Relaxed crystal structures

NaInSe2 (I41/amd), relaxed in r2SCAN+rVV10:
{"group": "I4_1/amd", "origin": 1, "cell": {"a": 5.782, "c": 11.338}, "sites": [["In", "4a", 0, 0, 0], ["Na", "4b", 0, 0, 0.5], ["Se", "8e", 0, 0, 0.2306]]}

TlInSe2 (I-42d), relaxed in r2SCAN+rVV10:
{"group": "I-42d", "cell": {"a": 7.577, "c": 8.497}, "sites": [["In", "4a", 0, 0, 0], ["Tl", "4b", 0, 0, 0.5], ["Se", "8d", 0.1859, 0.25, 0.125]]}

LaInSeS2 (Pnma), relaxed in r2SCAN+rVV10:
{"group": "Pnma", "cell": {"a": 7.357, "b": 9.961, "c": 6.677}, "sites": [["La", "4c", 0.0988, 0.25, 0.9347], ["In", "4b", 0, 0, 0.5], ["Se", "4c", 0.4603, 0.25, 0.1414], ["S", "8d", 0.3171, 0.0622, 0.6791]]}

LiIn2AsSe2 (I-4m2), relaxed in r2SCAN+rVV10:
{"group": "I-4m2", "cell": {"a": 4.22, "c": 17.885}, "sites": [["Li", "2a", 0, 0, 0], ["In", "4e", 0, 0, 0.3361], ["As", "2d", 0, 0.5, 0.75], ["Se", "4f", 0, 0.5, 0.0775]]}

LiIn2Al2As3Se2 (I-4m2), relaxed in r2SCAN+rVV10:
{"group": "I-4m2", "cell": {"a": 4.11, "c": 29.477}, "sites": [["Li", "2a", 0, 0, 0], ["In", "4e", 0, 0, 0.3971], ["Al", "4e", 0, 0, 0.2032], ["As", "2c", 0, 0.5, 0.25], ["As", "4f", 0, 0.5, 0.8428], ["Se", "4f", 0, 0.5, 0.049]]}

MgIn2Se4 (Fd-3m), relaxed in r2SCAN+rVV10:
{"group": "Fd-3m", "origin": 2, "cell": {"a": 11.287}, "sites": [["Mg", "8a", 0.125, 0.125, 0.125], ["In", "16d", 0.5, 0.5, 0.5], ["Se", "32e", 0.257, 0.257, 0.257]]}

MgCdIn4Se4S4 (F-43m), relaxed in r2SCAN+rVV10:
{"group": "F-43m", "cell": {"a": 11.08}, "sites": [["Cd", "4a", 0, 0, 0], ["Mg", "4c", 0.25, 0.25, 0.25], ["In", "16e", 0.6277, 0.6277, 0.6277], ["Se", "16e", 0.3816, 0.3816, 0.3816], ["S", "16e", 0.8653, 0.8653, 0.8653]]}

CaCdIn4Se4S4 (F-43m), relaxed in r2SCAN+rVV10:
{"group": "F-43m", "cell": {"a": 11.269}, "sites": [["Cd", "4a", 0, 0, 0], ["Ca", "4c", 0.25, 0.25, 0.25], ["In", "16e", 0.6278, 0.6278, 0.6278], ["Se", "16e", 0.3871, 0.3871, 0.3871], ["S", "16e", 0.8647, 0.8647, 0.8647]]}

CdZnIn4Se4S4 (F-43m), relaxed in r2SCAN:
{"group": "F-43m", "cell": {"a": 11.047}, "sites": [["Cd", "4a", 0, 0, 0], ["Zn", "4c", 0.25, 0.25, 0.25], ["In", "16e", 0.6278, 0.6278, 0.6278], ["Se", "16e", 0.3791, 0.3791, 0.3791], ["S", "16e", 0.8654, 0.8654, 0.8654]]}

CdZnIn4Se4S4 (F-43m), relaxed in r2SCAN+rVV10:
{"group": "F-43m", "cell": {"a": 10.997}, "sites": [["Cd", "4a", 0, 0, 0], ["Zn", "4c", 0.25, 0.25, 0.25], ["In", "16e", 0.6277, 0.6277, 0.6277], ["Se", "16e", 0.3789, 0.3789, 0.3789], ["S", "16e", 0.8656, 0.8656, 0.8656]]}

ZnIn2Se2S2 (F-43m), relaxed in r2SCAN:
{"group": "F-43m", "cell": {"a": 10.916}, "sites": [["Zn", "4a", 0, 0, 0], ["Zn", "4c", 0.25, 0.25, 0.25], ["In", "16e", 0.628, 0.628, 0.628], ["Se", "16e", 0.3789, 0.3789, 0.3789], ["S", "16e", 0.8703, 0.8703, 0.8703]]}

CdZnIn4Se4S4 (Pm), relaxed in r2SCAN+rVV10:
{"group": "Pm", "cell": {"a": 6.942, "b": 4.001, "c": 12.943, "beta": 100.49}, "sites": [["Cd", "1a", 0, 0, 0.5], ["In", "1b", 0.4924, 0.5, 0.5007], ["S", "1a", 0.371, 0, 0.6014], ["S", "1b", 0.8541, 0.5, 0.5956], ["Zn", "1a", 0.4322, 0, 0.7844], ["In", "1b", 0.9153, 0.5, 0.7903], ["Se", "1a", 0.1333, 0, 0.8654], ["Se", "1b", 0.599, 0.5, 0.8652], ["S", "1a", 0.619, 0, 0.3873], ["S", "1b", 0.1319, 0.5, 0.3887], ["In", "1a", 0.5604, 0, 0.1976], ["In", "1b", 0.0665, 0.5, 0.1997], ["Se", "1a", 0.8647, 0, 0.1046], ["Se", "1b", 0.3631, 0.5, 0.1011]]}

CdZnIn4Se4S4 (P-4), relaxed in r2SCAN+rVV10:
{"group": "P-4", "cell": {"a": 5.691, "c": 11.304}, "sites": [["Cd", "1a", 0, 0, 0], ["Zn", "1d", 0.5, 0.5, 0.5], ["In", "1b", 0, 0, 0.5], ["In", "1c", 0.5, 0.5, 0], ["In", "2g", 0, 0.5, 0.2486], ["S", "4h", 0.2657, 0.243, 0.1318], ["Se", "4h", 0.767, 0.7137, 0.6345]]}
